Relaxed surfaces of CsAgI2 (Cmc21)

Miller indices refer to the conventional cell with roughly a = 4.8 Å, b = 21.0 Å, c = 6.6 Å. A slab's termination, or an adsorbate's site, needn't be the most stable one. Unless it was free, the lattice is the bulk crystal's, which may come from another functional.

A (110) slab (6 Ag, 6 Cs and 12 I atoms), relaxed in r2SCAN:
24
Lattice="6.6482 0 0 0 10.772 0 0 0 29.8816" pbc="T T F"
I 6.14 1.558 8.503
I 3.823 5.93 8.673
Ag 5.785 4.108 9.325
Cs 6.494 8.763 9.889
Cs 2.75 2.127 10.479
I 0.496 5.328 11.478
Ag 3.385 6.163 11.453
I 3.355 8.889 12.165
I 0.134 0.755 13.073
Ag 6.547 3.466 13.591
I 3.752 4.282 13.602
Cs 0.081 7.837 14.573
Cs 3.405 0.757 15.309
I 0.428 4.313 16.28
Ag 3.223 5.128 16.29
I 3.458 7.839 16.809
I 0.03 10.477 17.716
Ag 0.061 2.431 18.429
I 3.821 3.266 18.403
Cs 6.074 6.467 19.403
Cs 3.17 10.603 19.993
Ag 2.461 4.486 20.557
I 0.499 2.664 21.209
I 2.816 7.036 21.379

A (110) slab (6 Ag, 6 Cs and 12 I atoms), relaxed in r2SCAN:
24
Lattice="6.6482 0 0 0 10.772 0 0 0 29.7409" pbc="T T F"
I 0.498 5.827 8.381
Cs 3.107 2.779 8.637
Ag 2.457 7.274 9.629
I 3.167 9.866 9.911
I 6.519 1.899 10.607
Ag 6.63 4.7 10.935
I 3.769 5.395 11.304
Cs 6.376 8.923 11.864
Cs 3.228 1.781 13.055
I 0.387 5.465 13.682
Ag 3.21 6.165 14.028
I 3.38 8.875 14.573
I 0.056 0.809 15.168
Ag 6.534 3.518 15.713
I 3.712 4.218 16.059
Cs 6.552 7.902 16.686
Cs 3.052 0.76 17.877
I 0.445 4.288 18.437
Ag 3.305 4.983 18.806
I 3.195 7.784 19.134
I 6.491 10.589 19.83
Ag 5.781 2.409 20.112
Cs 6.431 6.904 21.104
I 3.822 3.856 21.36

A (001) slab (8 Ag, 8 Cs and 16 I atoms), relaxed in r2SCAN with the first 10 atoms held:
32
Lattice="9.6869 0 0 -2.4217 10.4962 0 0 0 29.991" pbc="T T F"
I 2.422 4.786 11.936
I 7.265 4.786 11.936
Ag 2.422 4.227 14.838
Ag 7.265 4.227 14.838
I 2.422 1.461 15.21
I 7.265 1.461 15.21
Cs 2.422 8.723 15.153
Cs 7.265 8.723 15.153
I 0 5.71 15.261
I 4.843 5.71 15.261
I 0.037 5.574 8.371
I 4.844 5.709 8.35
I 2.556 1.403 8.611
I 7.11 1.441 8.61
Ag 2.498 4.138 8.702
Ag 7.239 4.174 8.713
Cs 2.405 8.78 8.714
Ag -0.024 6.296 11.119
Ag 4.864 6.294 11.139
Cs -0.006 1.506 11.292
Cs 4.836 1.751 11.635
I 0.061 8.899 12.124
I 4.774 8.909 12.129
Cs 0.024 2.324 17.872
Cs 4.82 2.185 17.966
Ag 0.11 6.401 18.035
Ag 4.726 6.393 18.033
I 0.028 9.206 18.531
I 4.797 9.202 18.526
I 7.255 5.075 19.026
I 2.419 5.115 19.216
Cs 7.252 8.114 20.973

A (010) slab (4 Ag, 4 Cs and 8 I atoms), relaxed in r2SCAN:
16
Lattice="4.8435 0 0 0 6.6482 0 0 0 34.4509" pbc="T T F"
I 0 6.643 8.13
Cs 2.422 3.195 8.638
Ag 0 6.38 10.883
I 0 3.485 11.57
I 2.422 0.146 12.396
Ag 2.422 3.011 13.036
Cs 0 0.013 15.421
I 2.422 3.402 15.79
I 2.422 0.078 18.661
Cs 0 3.337 19.03
Ag 2.422 6.335 21.415
I 2.422 3.47 22.055
I 0 0.161 22.881
Ag 0 3.056 23.568
Cs 2.422 6.519 25.813
I 0 3.319 26.321
